Relaxed point defects in Ca2SeO (Pmmm)

Each is one defect in a periodic cell, named by the atoms that it adds and removes. Nearby atoms may have rearranged, and its site needn't be the most stable one. Unless it was free, the lattice is the bulk crystal's, which may come from another functional.

Se in place of one Ca atom (Ca47O24Se25, charge -1, atomic moments summing to 0.6 μB), relaxed in r2SCAN:
96
Lattice="3.9834 -9.2086 0 11.9501 0 0 0 4.6043 17.8631" pbc="T T T"
Ca 3.984 -9.195 0.001
Se 5.98 -6.898 0.012
Se 9.958 -6.886 0.014
Se 13.943 -6.894 0.022
Ca 3.985 -4.596 0.003
Ca 11.954 -4.583 0.017
Se 1.995 -2.283 0.029
Se 5.977 -2.292 0.01
Se 9.955 -2.28 0.018
O 3.979 -4.591 2.296
O 7.967 -4.589 2.291
O 11.94 -4.584 2.307
O 4.005 0.007 2.288
O 7.944 0.014 2.29
O 11.943 0.02 2.296
Ca 3.976 -6.891 2.541
Ca 7.977 -6.89 2.5
Ca 11.934 -6.887 2.514
Ca 3.981 -2.299 2.534
Ca 7.958 -2.292 2.513
Ca 11.939 -2.278 2.534
Ca 5.975 -4.591 3.51
Ca 9.954 -4.595 3.514
Ca 13.931 -4.585 3.516
Ca 2.03 0.016 3.471
Ca 5.973 0.009 3.525
Ca 9.915 0.019 3.491
O 5.997 -6.887 3.715
O 9.95 -6.9 3.738
O 13.914 -6.883 3.725
O 1.974 -2.281 3.749
O 5.976 -2.289 3.736
O 9.946 -2.286 3.74
Se 11.977 0.32 5.661
Se 3.974 -4.562 5.915
Se 7.966 -4.593 5.93
Se 11.912 -4.61 5.929
Se 3.955 -0.002 5.946
Ca 9.955 -6.912 6.023
Ca 6.024 -6.82 6.027
Ca 13.899 -6.824 6.038
Ca 9.899 -2.366 6.025
Ca 1.932 -2.307 6.05
Ca 5.948 -2.289 6.03
Se 7.988 -0.003 5.954
Se 11.753 -0.925 7.732
Se 6.012 -6.83 8.917
Se 13.873 -6.777 8.931
Ca 4.013 -4.705 8.943
Se 5.99 -2.271 8.932
Se 5.967 2.249 8.935
Ca 7.919 -4.696 8.966
Ca 11.946 -4.631 8.968
Se 2.13 -2.47 8.981
Se 9.812 -2.511 9.02
Ca 3.877 0.008 8.951
Ca 8.093 0.037 8.952
Ca 5.988 -2.302 11.844
Ca 1.956 2.26 11.836
Ca 10.015 2.269 11.833
Se 3.997 -4.6 11.948
Ca 10.004 -2.255 11.892
Ca 13.912 -2.259 11.865
Se 3.993 0.005 11.935
Se 7.974 0.014 11.933
Ca 5.981 2.312 11.857
Se 7.975 -4.608 11.952
Se 11.953 -4.594 11.962
Se 11.958 -0.008 12.054
O 5.986 -2.293 14.136
O 2.008 2.309 14.145
O 5.982 2.309 14.139
O 9.962 2.315 14.145
O 9.956 -2.295 14.169
O 13.96 -2.298 14.156
Ca 5.988 -4.602 14.332
Ca 9.962 -4.593 14.35
Ca 13.952 -4.597 14.336
Ca 5.984 0.007 14.345
Ca 1.987 0.008 14.366
Ca 9.98 0.014 14.371
Ca 3.996 -2.296 15.342
Ca 11.962 -2.288 15.345
Ca 3.99 2.309 15.34
Ca 7.976 2.315 15.336
Ca 11.961 2.313 15.333
Ca 7.969 -2.293 15.352
O 3.996 -4.597 15.578
O 7.973 -4.597 15.58
O 11.956 -4.591 15.578
O 3.999 0.008 15.581
O 7.967 0.013 15.58
O 11.959 0.014 15.621
Ca 7.977 -4.601 17.86
Ca 11.946 -4.59 17.859
Ca 7.966 0.017 17.86

Se in place of one Ca atom (Ca47O24Se25, charge -3, atomic moments summing to 0.6 μB), relaxed in r2SCAN:
96
Lattice="3.9834 -9.2086 0 11.9501 0 0 0 4.6043 17.8631" pbc="T T T"
Ca 7.803 -9.205 0.001
Ca 12.081 -9.207 0
Se 9.963 -6.949 0
Se 13.869 -6.831 -0.001
Se 6.167 -6.566 0.002
Ca 4.125 -4.661 -0.001
Ca 11.886 -4.643 0
Ca 8.054 -4.529 0.002
Se 2.116 -2.783 0.003
Se 9.894 -2.359 0.001
Se 5.992 -2.245 0.001
Ca 11.932 -2.093 2.246
Ca 3.962 -7.097 2.272
O 4.025 -4.657 2.293
O 8.007 -4.586 2.328
O 11.893 -4.573 2.284
O 4.016 -0.007 2.305
O 7.95 0.009 2.309
Ca 7.987 -6.893 2.468
Ca 11.936 -6.896 2.469
Ca 3.995 -2.324 2.454
Ca 7.969 -2.297 2.495
O 11.847 0.012 2.886
Ca 13.933 -4.592 3.33
Ca 5.962 -4.655 3.443
Ca 9.995 -4.557 3.502
Ca 2.007 -0.004 3.515
Ca 5.967 -0.003 3.484
O 6.008 -6.92 3.719
O 9.96 -6.902 3.741
O 13.88 -6.866 3.725
O 2.011 -2.309 3.684
O 5.97 -2.316 3.729
Ca 9.867 0.014 3.682
O 9.902 -2.299 3.771
Se 3.975 -4.59 5.939
Ca 1.947 -2.313 5.932
Ca 5.942 -6.923 5.969
Ca 9.937 -6.898 5.985
Ca 13.947 -6.84 5.961
Se 7.946 -4.613 5.988
Se 11.933 -4.601 5.978
Ca 5.96 -2.321 5.972
Ca 9.959 -2.315 6.013
Se 3.973 -0.01 5.969
Se 7.926 0.003 6.005
Se 11.922 0.006 6.114
Se 13.91 -6.898 8.913
Ca 3.964 -4.595 8.879
Ca 7.942 -4.614 8.943
Ca 11.929 -4.598 8.93
Se 5.96 -2.29 8.921
Se 13.922 -2.294 8.915
Ca 3.961 0.001 8.927
Ca 7.945 0.002 8.936
Se 1.976 2.301 8.944
Se 5.951 2.299 8.935
Se 9.928 -2.314 8.955
Ca 11.931 0.004 8.972
Se 3.963 -4.599 11.742
Se 7.95 -4.608 11.9
Se 11.908 -4.6 11.859
Ca 5.937 -2.31 11.893
Ca 9.936 -2.296 11.889
Ca 13.951 -2.234 11.891
Se 3.975 0.012 11.893
Se 7.953 -0.006 11.885
Se 11.929 0.005 11.905
Ca 1.954 2.29 11.929
Ca 5.954 2.283 11.889
Ca 9.957 2.296 11.855
O 6.007 -2.311 14.144
O 9.956 -2.295 14.13
O 13.881 -2.259 14.132
O 5.965 2.292 14.133
O 9.901 2.309 14.097
Ca 13.849 -4.587 14.178
O 2.011 2.298 14.178
Ca 5.989 -4.606 14.346
Ca 9.949 -4.605 14.383
Ca 5.96 -0.046 14.417
Ca 9.993 0.05 14.371
Ca 1.979 0.014 14.526
O 3.88 -4.588 14.974
Ca 7.984 -2.286 15.401
Ca 11.937 -2.29 15.392
Ca 3.991 2.281 15.411
Ca 7.966 2.31 15.368
O 8.002 0.022 15.539
O 7.998 -4.609 15.559
O 11.935 -4.593 15.554
Ca 3.962 -2.488 15.585
O 4.023 -0.051 15.565
O 11.894 0.033 15.582
Ca 11.932 2.517 15.62
Se 1.027 4.439 17.859

Ca in place of one O atom (Ca49O23Se24, charge +2), relaxed in r2SCAN:
96
Lattice="3.9834 -9.2086 0 11.9501 0 0 0 4.6043 17.8631" pbc="T T T"
Ca 11.948 -9.197 0.018
Se 10.006 -6.856 0.014
Se 13.887 -6.818 0.013
Ca 11.94 -4.533 0.007
Se 6.028 -2.363 0.022
Se 9.906 -2.329 0.02
Ca 1.987 0.186 1.441
O 4.021 0.012 2.232
O 11.898 0.034 2.209
O 3.961 -4.575 2.296
O 7.996 -4.607 2.303
O 11.955 -4.547 2.319
O 7.971 0.014 2.314
Ca 8.158 -6.868 2.478
Ca 11.95 -6.867 2.506
Ca 3.805 -6.846 2.47
Ca 7.987 -2.303 2.517
Ca 4.018 -2.296 2.552
Ca 11.912 -2.268 2.555
Ca 5.995 -4.595 3.479
Ca 9.983 -4.57 3.575
Ca 13.916 -4.554 3.55
Ca 6.038 -0.001 3.585
Ca 9.91 0.023 3.583
O 5.989 -2.308 3.747
O 10.007 -6.896 3.761
O 13.902 -6.872 3.753
O 9.961 -2.269 3.765
O 1.995 -2.208 3.756
Ca 2.026 -0.023 4.175
Se 4 -4.597 5.949
Ca 9.982 -6.885 6.049
Ca 13.93 -6.872 6.043
Se 7.973 -4.6 5.96
Se 11.954 -4.578 5.963
Ca 6.006 -2.321 6.047
Se 7.979 0.007 5.962
Ca 1.998 -2.429 6.145
Ca 9.95 -2.286 6.057
Se 4.041 0.011 6.069
Se 11.922 0.034 6.056
Ca 5.988 -6.749 6.262
Se 9.961 -6.888 8.943
Se 13.947 -6.881 8.935
Se 5.984 -2.293 8.949
Se 9.969 -2.282 8.946
Se 5.982 -6.877 9.028
Ca 3.982 -4.575 9.01
Ca 7.986 -4.567 8.996
Ca 11.943 -4.6 8.966
Se 13.939 -2.289 8.979
Ca 3.998 0.009 9.028
Ca 7.967 0.013 8.954
Ca 11.947 0.025 9.017
Se 11.943 -4.585 11.909
Ca 5.974 -2.297 11.865
Ca 9.96 -2.267 11.855
Ca 13.926 -2.261 11.877
Se 7.967 0.004 11.92
Ca 1.985 2.348 11.894
Ca 5.982 2.296 11.854
Ca 9.94 2.313 11.851
Se 3.975 -4.575 11.959
Se 7.972 -4.585 11.955
Se 3.973 0.025 11.978
Se 11.947 0.041 11.955
O 5.973 -2.291 14.127
O 9.981 -2.28 14.127
O 13.898 -2.271 14.141
O 5.999 2.312 14.125
O 9.929 2.322 14.123
O 1.974 2.338 14.151
Ca 10.006 -4.588 14.272
Ca 13.88 -4.58 14.277
Ca 9.956 0.021 14.336
Ca 5.962 -4.577 14.403
Ca 1.958 0.027 14.362
Ca 5.988 0.012 14.352
Ca 3.994 2.309 15.243
Ca 3.958 -2.264 15.262
Ca 7.983 -2.284 15.264
Ca 7.966 2.312 15.343
Ca 11.915 2.323 15.278
Ca 11.934 -2.271 15.366
O 3.89 -4.577 15.535
O 8.044 -4.594 15.534
O 11.943 -4.585 15.604
O 3.965 0.031 15.568
O 7.981 0.005 15.566
O 11.935 0.042 15.597
Ca 8.426 -4.637 17.683
Ca 15.46 -4.595 17.688
Se 5.961 -2.242 17.696
Ca 3.97 0.05 17.831
Ca 7.981 -0.006 17.837
Se 1.994 2.416 17.825

Ca in place of one O atom (Ca49O23Se24, charge +4), loosely relaxed in r2SCAN:
96
Lattice="3.9834 -9.2086 0 11.9501 0 0 0 4.6043 17.8631" pbc="T T T"
Se 5.974 -2.309 0.005
Se 5.929 -6.974 0.091
Se 14 -6.967 0.091
Ca 11.936 -2.412 2.017
O 3.973 -4.583 2.296
O 7.994 -4.558 2.266
O 11.942 -4.54 2.278
O 4.024 0.006 2.298
O 7.938 0.029 2.301
Ca 8.002 -6.871 2.409
Ca 11.91 -6.859 2.43
Ca 4.052 -2.291 2.385
Ca 7.936 -2.269 2.373
Ca 3.992 -6.772 2.563
Ca 6.027 -4.577 3.469
Ca 9.91 -4.592 3.494
Ca 13.947 -4.583 3.48
Ca 5.979 0.035 3.506
O 5.999 -6.912 3.698
O 9.959 -6.86 3.715
O 13.92 -6.88 3.714
O 5.992 -2.282 3.687
O 1.813 -2.21 3.727
O 10.122 -2.192 3.712
Ca 2.316 0.062 3.704
Ca 9.637 0.084 3.722
Ca 11.937 -2.235 4.884
Se 11.94 0.25 5.831
Se 4.023 -4.622 5.881
Se 7.934 -4.613 5.907
Ca 9.934 -6.872 6.01
Ca 6.01 -6.817 6.023
Ca 13.925 -6.799 6.047
Se 11.937 -4.639 6.03
Ca 5.976 -2.299 5.964
Se 4.044 0.032 5.986
Se 7.901 0.057 5.994
Ca 2.519 -2.333 6.274
Ca 9.417 -2.316 6.305
Se 5.976 -6.903 8.897
Se 9.959 -6.866 8.914
Se 13.943 -6.876 8.909
Se 1.982 -2.272 8.935
Se 5.984 -2.292 8.856
Ca 4.015 -4.631 9.002
Ca 7.948 -4.635 9.005
Ca 11.941 -4.587 9.032
Se 9.974 -2.255 8.96
Ca 11.952 0.049 8.99
Ca 4.009 0.053 9.021
Ca 7.942 0.079 9.028
Ca 5.989 -2.28 11.817
Ca 13.932 -2.283 11.839
Ca 1.996 2.3 11.832
Ca 9.953 2.312 11.844
Se 3.988 -4.59 11.899
Se 7.969 -4.592 11.903
Se 11.942 -4.581 11.929
Ca 9.949 -2.287 11.87
Se 3.994 0.003 11.924
Se 7.964 0.026 11.92
Se 11.943 0.021 11.912
Ca 5.971 2.33 11.859
O 6.004 -2.284 14.087
O 9.935 -2.29 14.118
O 13.929 -2.289 14.093
O 2.011 2.309 14.095
O 5.969 2.318 14.122
O 9.939 2.309 14.108
Ca 6.023 -4.595 14.252
Ca 9.941 -4.597 14.33
Ca 13.903 -4.599 14.269
Ca 2 0.014 14.29
Ca 5.993 0.024 14.308
Ca 9.931 0.01 14.316
Ca 3.994 -2.264 15.158
Ca 11.935 -2.307 15.227
Ca 11.953 2.293 15.196
Ca 7.963 -2.293 15.306
Ca 3.986 2.309 15.301
Ca 7.952 2.323 15.3
O 3.992 -4.583 15.419
O 11.961 0.001 15.527
O 7.96 -4.593 15.56
O 11.945 -4.586 15.555
O 3.981 0 15.555
O 7.96 0.013 15.566
Ca 3.994 -4.528 17.513
Ca 11.972 -0.101 17.725
Ca 7.995 -4.583 17.809
Ca 11.926 -4.56 17.804
Ca 4.004 -0.033 17.795
Ca 7.964 0.01 17.805
Se 1.975 2.369 17.848
Se 9.989 2.399 17.826
Se 9.963 -2.272 17.855

Ca in place of one O atom (Ca49O23Se24, charge +3, atomic moments summing to 0.2 μB), relaxed in r2SCAN:
96
Lattice="3.9834 -9.2086 0 11.9501 0 0 0 4.6043 17.8631" pbc="T T T"
Ca 11.948 -9.196 0.019
Se 10.006 -6.853 0.016
Se 13.887 -6.815 0.018
Ca 11.931 -4.542 0.002
Se 9.911 -2.324 0.049
Se 6.03 -2.349 0.051
Ca 1.988 0.046 1.284
O 3.98 -4.588 2.313
O 7.975 -4.618 2.32
O 11.948 -4.551 2.326
O 3.921 0.034 2.269
O 7.971 0.017 2.325
O 12.001 0.053 2.254
Ca 8.197 -6.862 2.402
Ca 3.763 -6.84 2.399
Ca 11.949 -6.867 2.51
Ca 7.991 -2.294 2.523
Ca 4.018 -2.306 2.551
Ca 11.898 -2.288 2.564
Ca 5.995 -4.547 3.504
Ca 9.974 -4.573 3.588
Ca 13.912 -4.557 3.56
Ca 6.034 0.003 3.598
Ca 9.912 0.027 3.601
O 9.988 -6.899 3.742
O 13.918 -6.874 3.736
O 5.978 -2.301 3.751
O 9.96 -2.266 3.77
O 1.997 -2.212 3.753
Ca 2.01 -0.045 4.082
Se 4.014 -4.626 5.934
Se 7.946 -4.637 5.94
Ca 13.923 -6.87 6.049
Se 11.951 -4.574 5.958
Se 4 0.047 6.037
Se 7.968 0.007 5.956
Se 11.952 0.075 6.028
Ca 9.983 -6.884 6.052
Ca 2.002 -2.426 6.15
Ca 6 -2.31 6.065
Ca 9.948 -2.284 6.063
Ca 5.982 -6.784 6.362
Se 9.953 -6.886 8.935
Se 13.947 -6.878 8.935
Se 5.973 -2.293 8.948
Se 9.966 -2.28 8.936
Ca 3.977 -4.576 9.029
Ca 7.985 -4.566 9.011
Ca 11.944 -4.601 8.975
Se 1.993 -2.286 8.973
Ca 3.999 0.008 9.04
Ca 7.967 0.02 8.962
Ca 11.94 0.025 9.025
Se 1.996 2.335 9.071
Ca 5.984 2.303 11.847
Ca 9.944 2.315 11.849
Se 11.949 -4.58 11.911
Ca 5.978 -2.296 11.868
Ca 9.962 -2.263 11.851
Ca 13.928 -2.254 11.875
Se 7.965 0.008 11.92
Ca 1.987 2.341 11.908
Se 3.976 -4.571 11.97
Se 7.971 -4.583 11.96
Se 3.98 0.023 11.982
Se 11.948 0.041 11.958
O 5.981 -2.291 14.144
O 9.977 -2.278 14.127
O 13.907 -2.269 14.144
O 6.005 2.317 14.122
O 9.931 2.327 14.126
O 1.977 2.338 14.157
Ca 10.007 -4.584 14.26
Ca 13.885 -4.576 14.272
Ca 5.997 0.017 14.336
Ca 9.956 0.025 14.326
Ca 5.968 -4.577 14.389
Ca 1.963 0.027 14.367
Ca 4 2.308 15.226
Ca 3.966 -2.259 15.253
Ca 7.989 -2.276 15.264
Ca 11.935 -2.27 15.345
Ca 7.968 2.32 15.331
Ca 11.918 2.32 15.266
O 8.042 -4.589 15.546
O 3.901 -4.573 15.554
O 11.944 -4.581 15.611
O 3.985 0.028 15.571
O 7.979 0.011 15.576
O 11.93 0.039 15.598
Ca 8.47 -4.632 17.662
Ca 15.418 -4.589 17.672
Se 5.965 -2.215 17.815
Ca 7.983 0.023 17.833
Ca 3.986 0.061 17.819
Se 2 2.317 17.78

Ca in place of one Se atom (Ca49O24Se23, charge +2), relaxed in r2SCAN:
96
Lattice="3.9834 -9.2086 0 11.9501 0 0 0 4.6043 17.8631" pbc="T T T"
Se 13.975 -6.904 0.016
Ca 11.981 -4.601 -0.001
Se 2.023 -2.297 0.022
Se 6.011 -2.318 0.009
Se 9.998 -2.292 0.012
Ca 8.001 -0.011 -0.001
O 4.009 -4.604 2.32
O 8.041 -4.597 2.27
O 11.987 -4.604 2.302
O 4.048 -0.012 2.27
O 8.008 -0.005 2.305
O 11.979 0 2.319
Ca 8.075 -6.91 2.382
Ca 4.005 -6.905 2.468
Ca 11.981 -6.91 2.472
Ca 4.033 -2.309 2.486
Ca 8.03 -2.297 2.498
Ca 11.977 -2.305 2.484
Ca 6.047 -4.597 3.387
Ca 2.058 -0.016 3.389
Ca 10.005 -4.607 3.499
Ca 13.958 -4.602 3.484
Ca 6.018 -0.012 3.496
Ca 9.985 0.009 3.49
O 6.073 -6.913 3.593
O 10.003 -6.913 3.728
O 13.972 -6.9 3.73
O 6.011 -2.328 3.738
O 2.031 -2.299 3.758
O 10.021 -2.285 3.756
Ca 6.361 -6.909 5.701
Se 8.039 -4.593 5.925
Se 4.045 -0.045 5.943
Ca 10.046 -6.914 5.986
Ca 13.859 -6.901 5.956
Se 12.006 -4.574 5.98
Ca 2.012 -2.261 5.992
Ca 6.04 -2.33 5.987
Ca 9.971 -2.319 5.997
Se 8.019 -0.017 5.967
Se 4.109 -4.788 6.207
Se 12.058 0.174 6.187
Ca 4.616 -6.936 8.18
Se 9.769 -2.494 8.936
Se 5.964 -2.189 8.937
Se 13.815 -2.218 8.947
Ca 7.88 0.012 8.95
Se 5.915 2.295 8.919
Ca 7.871 -4.676 8.952
Ca 11.87 -4.654 8.956
Ca 3.967 0.027 8.954
Se 9.945 2.26 8.965
Ca 3.882 -4.033 9.117
Ca 11.619 -0.528 9.132
Se 3.985 -4.582 11.914
Se 7.939 -4.632 11.911
Se 11.949 -4.604 11.903
Ca 9.892 -2.364 11.916
Ca 5.994 -2.27 11.901
Ca 13.913 -2.283 11.935
Se 3.964 0.005 11.907
Se 7.983 0.006 11.901
Se 11.935 -0.008 11.914
Ca 2.009 2.297 11.898
Ca 5.972 2.296 11.879
Ca 9.95 2.316 11.907
O 5.991 -2.296 14.141
O 9.961 -2.313 14.145
O 1.99 2.301 14.128
O 5.988 2.3 14.134
O 9.979 2.307 14.144
O 13.946 -2.298 14.162
Ca 5.991 -4.599 14.375
Ca 9.979 -4.614 14.384
Ca 13.958 -4.599 14.394
Ca 2.006 0.001 14.399
Ca 5.995 0.004 14.38
Ca 9.977 -0.004 14.367
Ca 3.996 2.3 15.343
Ca 7.984 2.303 15.35
Ca 4.005 -2.298 15.369
Ca 7.978 -2.303 15.373
Ca 11.953 -2.304 15.377
Ca 11.961 2.305 15.374
O 4.004 -4.601 15.578
O 7.985 -4.611 15.562
O 11.968 -4.607 15.579
O 4 0.005 15.579
O 7.993 0.004 15.56
O 11.964 0.002 15.577
Ca 8.014 0.022 17.836
Ca 4.026 4.58 17.835
Ca 4.012 -4.601 17.86
Se 6.011 -2.3 17.858
Se 10.001 -2.309 17.851
Ca 4.011 0.004 17.858

Ca in place of one Se atom (Ca49O24Se23, charge +4), relaxed in r2SCAN:
96
Lattice="3.9834 -9.2086 0 11.9501 0 0 0 4.6043 17.8631" pbc="T T T"
Se 5.978 -2.342 0
Se 9.959 -2.204 0.023
Se 5.965 -6.969 0.132
Se 13.963 -6.945 0.113
Se 1.995 -2.226 0.1
Ca 11.889 -2.269 2.152
O 4.146 -0.001 2.239
O 7.854 0.023 2.247
O 3.976 -4.614 2.332
O 8.019 -4.562 2.304
O 11.911 -4.513 2.272
Ca 8.068 -6.857 2.442
Ca 11.87 -6.835 2.406
Ca 4.106 -2.322 2.4
Ca 7.892 -2.292 2.397
Ca 3.959 -6.936 2.664
O 11.929 -0.084 3.073
Ca 2.255 0.032 3.345
Ca 13.899 -4.542 3.413
Ca 6.005 -4.644 3.454
Ca 9.979 -4.532 3.536
Ca 5.992 0.025 3.542
Ca 9.675 0.09 3.46
O 5.997 -2.319 3.73
O 6.039 -6.951 3.761
O 13.835 -6.853 3.786
O 9.989 -6.85 3.76
O 1.868 -2.234 3.94
O 10.071 -2.196 3.96
Ca 11.968 -1.485 4.888
Se 4.072 -4.834 5.916
Se 7.902 -4.702 5.944
Se 3.908 -0.05 5.928
Ca 6.134 -6.87 6.005
Ca 9.937 -6.883 6.012
Ca 13.678 -6.644 6.013
Se 11.918 -4.324 5.994
Ca 5.976 -2.339 5.977
Se 8.044 0.033 5.968
Ca 2.529 -2.604 6.152
Ca 9.437 -2.51 6.196
Se 9.967 -6.878 8.891
Se 5.973 -2.333 8.855
Se 9.992 -2.208 8.913
Se 13.895 -2.227 8.867
Se 1.962 2.211 8.889
Se 9.98 2.274 8.863
Ca 4.02 -4.688 9.003
Ca 7.932 -4.665 9.013
Ca 11.933 -4.551 9.007
Ca 3.996 -0.002 8.984
Ca 7.951 0.036 8.998
Ca 11.94 0.03 9.247
Ca 5.982 -2.291 11.842
Se 3.983 -4.605 11.907
Se 7.966 -4.601 11.895
Se 11.95 -4.585 11.907
Ca 9.938 -2.286 11.881
Ca 13.952 -2.295 11.865
Se 3.992 -0.007 11.91
Se 7.963 0.015 11.908
Ca 2.013 2.294 11.879
Ca 5.973 2.304 11.862
Ca 9.935 2.318 11.87
Se 11.945 0.02 12.029
O 5.993 -2.293 14.108
O 9.939 -2.289 14.122
O 13.942 -2.294 14.118
O 2.017 2.309 14.136
O 5.966 2.309 14.123
O 9.94 2.315 14.128
Ca 6.013 -4.598 14.309
Ca 9.946 -4.599 14.321
Ca 13.917 -4.596 14.328
Ca 5.983 0.014 14.336
Ca 2.01 0.01 14.354
Ca 9.936 0.013 14.36
Ca 3.997 -2.281 15.237
Ca 7.966 -2.293 15.323
Ca 11.934 -2.291 15.276
Ca 7.945 2.319 15.321
Ca 11.952 2.307 15.259
Ca 4 2.299 15.353
O 3.995 -4.587 15.52
O 11.934 -4.585 15.547
O 7.975 -4.598 15.554
O 3.987 -0.009 15.593
O 7.957 0.012 15.575
O 11.963 0.019 15.566
Ca 3.99 -4.519 17.666
Ca 8.036 -4.576 17.806
Ca 11.901 -4.563 17.801
Se 9.967 -2.248 17.838
Ca 7.973 0.001 17.824
Ca 11.963 -0.022 17.786
Ca 4.001 -0.078 17.86

Ca in place of one Se atom (Ca49O24Se23, charge +3, atomic moments summing to 0.2 μB), relaxed in r2SCAN:
96
Lattice="3.9834 -9.2086 0 11.9501 0 0 0 4.6043 17.8631" pbc="T T T"
Ca 3.995 -4.662 0.007
Se 5.977 -2.336 0.01
Se 9.951 -2.228 0.006
Se 5.974 -6.948 0.112
Se 13.955 -6.939 0.09
Se 1.998 -2.242 0.069
Ca 11.9 -2.298 2.121
O 4.127 0.005 2.246
O 3.966 -4.604 2.339
O 8.018 -4.562 2.309
O 11.918 -4.536 2.269
O 7.865 0.021 2.251
Ca 11.877 -6.841 2.424
Ca 4.077 -2.318 2.445
Ca 7.908 -2.293 2.436
Ca 8.06 -6.85 2.461
Ca 3.957 -6.922 2.64
O 11.924 -0.09 2.831
Ca 2.23 0.052 3.345
Ca 6.002 -4.637 3.483
Ca 13.891 -4.544 3.468
Ca 9.698 0.095 3.452
Ca 9.985 -4.534 3.553
Ca 5.99 0.024 3.552
O 6.026 -6.936 3.748
O 5.995 -2.315 3.732
O 13.848 -6.854 3.77
O 9.987 -6.85 3.756
O 1.876 -2.215 3.9
O 10.055 -2.194 3.918
Ca 11.956 -1.393 4.807
Se 4.057 -4.759 5.93
Se 3.954 -0.03 5.933
Ca 6.033 -6.932 6.017
Ca 9.946 -6.876 6.02
Ca 13.795 -6.75 6.026
Se 7.896 -4.701 5.956
Se 11.939 -4.342 5.983
Ca 5.974 -2.333 5.993
Se 8.001 0.016 5.965
Ca 2.457 -2.532 6.172
Ca 9.49 -2.49 6.204
Se 9.969 -6.884 8.907
Se 13.946 -6.908 8.892
Se 1.99 -2.27 8.922
Se 5.979 -2.317 8.88
Se 9.965 -2.262 8.943
Se 1.981 2.247 8.912
Ca 4.011 -4.665 9.006
Ca 7.936 -4.659 9.007
Ca 11.946 -4.562 8.996
Ca 4 0.005 8.988
Ca 7.955 0.031 8.996
Ca 11.944 0.013 9.06
Se 3.986 -4.601 11.927
Se 7.965 -4.602 11.911
Se 11.953 -4.59 11.922
Ca 5.981 -2.294 11.852
Ca 9.949 -2.286 11.875
Ca 13.945 -2.293 11.867
Se 3.994 -0.003 11.922
Se 7.962 0.015 11.919
Se 11.947 0.012 11.945
Ca 1.998 2.292 11.873
Ca 5.974 2.304 11.864
Ca 9.953 2.31 11.863
O 5.985 -2.295 14.124
O 9.945 -2.291 14.125
O 13.944 -2.297 14.127
O 2.004 2.306 14.14
O 5.966 2.306 14.13
O 9.954 2.312 14.131
Ca 6 -4.6 14.327
Ca 9.946 -4.601 14.322
Ca 13.93 -4.599 14.34
Ca 2.003 0.008 14.34
Ca 5.979 0.011 14.344
Ca 9.947 0.011 14.344
Ca 3.991 -2.284 15.271
Ca 7.969 -2.293 15.325
Ca 11.938 -2.299 15.281
Ca 3.992 2.299 15.349
Ca 7.954 2.314 15.316
Ca 11.953 2.309 15.293
O 11.937 -4.592 15.55
O 3.994 -4.588 15.567
O 7.975 -4.599 15.559
O 3.981 -0.007 15.594
O 7.964 0.01 15.574
O 11.961 0.012 15.558
Ca 3.988 -4.518 17.741
Ca 8.031 -4.583 17.815
Ca 11.902 -4.577 17.807
Se 9.966 -2.257 17.842
Ca 7.972 0.007 17.832
Ca 11.964 -0.043 17.784

Ca in place of one Se atom (Ca49O24Se23, charge +1, atomic moments summing to 0.3 μB), loosely relaxed in r2SCAN:
96
Lattice="3.9834 -9.2086 0 11.9501 0 0 0 4.6043 17.8631" pbc="T T T"
Se 13.973 -6.907 0.016
Ca 11.981 -4.603 0.003
Se 2.021 -2.299 0.015
Se 6.009 -2.317 0.007
Se 9.995 -2.296 0.011
Ca 7.999 -0.012 0.002
O 4.012 -4.606 2.314
O 8.039 -4.598 2.269
O 11.992 -4.607 2.304
O 4.044 -0.014 2.267
O 8.014 -0.007 2.305
O 11.983 -0.003 2.314
Ca 8.073 -6.911 2.393
Ca 4.01 -6.907 2.48
Ca 11.988 -6.912 2.488
Ca 4.033 -2.309 2.498
Ca 8.034 -2.299 2.513
Ca 11.983 -2.308 2.495
Ca 6.045 -4.598 3.41
Ca 2.056 -0.018 3.415
Ca 10.007 -4.608 3.51
Ca 13.968 -4.606 3.505
Ca 6.019 -0.012 3.504
Ca 9.995 0.008 3.509
O 6.076 -6.913 3.592
O 10.004 -6.913 3.727
O 13.977 -6.902 3.731
O 6.017 -2.326 3.731
O 2.032 -2.304 3.755
O 10.027 -2.287 3.754
Ca 6.356 -6.912 5.718
Se 8.047 -4.58 5.902
Se 4.052 -0.055 5.911
Ca 10.044 -6.916 6.001
Ca 13.901 -6.902 5.979
Se 12.002 -4.587 5.966
Ca 2.02 -2.275 6.007
Ca 6.038 -2.329 5.996
Ca 9.988 -2.307 6.011
Se 8.021 -0.011 5.955
Se 4.108 -4.761 6.146
Se 12.062 0.155 6.135
Ca 4.712 -6.917 8.255
Ca 7.831 -4.649 8.937
Se 9.795 -2.469 8.94
Se 5.956 -2.113 8.936
Ca 3.875 0.041 8.942
Ca 7.901 0.029 8.949
Se 5.914 2.299 8.923
Ca 11.877 -4.653 8.956
Se 13.811 -2.313 8.951
Se 9.975 2.259 8.966
Ca 3.948 -4.054 9.109
Ca 11.705 -0.49 9.122
Se 3.97 -4.571 11.949
Se 7.936 -4.627 11.919
Se 11.939 -4.613 11.921
Ca 9.897 -2.355 11.902
Ca 5.987 -2.266 11.887
Ca 13.91 -2.293 11.92
Se 3.96 0.002 11.925
Se 7.974 0.011 11.916
Ca 1.989 2.291 11.855
Ca 5.96 2.296 11.866
Ca 9.952 2.313 11.896
Se 11.912 -0.033 11.96
O 5.986 -2.296 14.14
O 9.952 -2.314 14.149
O 1.981 2.3 14.114
O 5.98 2.299 14.134
O 9.972 2.306 14.145
O 13.938 -2.3 14.163
Ca 5.982 -4.602 14.354
Ca 9.967 -4.614 14.373
Ca 13.952 -4.6 14.385
Ca 1.995 0 14.377
Ca 5.985 0.004 14.37
Ca 9.97 -0.005 14.364
Ca 3.983 2.299 15.328
Ca 7.975 2.303 15.342
Ca 3.996 -2.3 15.357
Ca 7.968 -2.305 15.366
Ca 11.946 -2.303 15.368
Ca 11.956 2.303 15.361
O 4 -4.603 15.58
O 7.975 -4.614 15.563
O 11.96 -4.608 15.581
O 3.99 0.004 15.579
O 7.984 0.003 15.563
O 11.96 0.002 15.584
Ca 8.009 0.021 17.839
Ca 4.021 4.578 17.836
Ca 4.011 -4.603 17.861
Se 6.008 -2.3 17.856
Se 9.998 -2.31 17.853
Ca 4.008 0.003 17.858
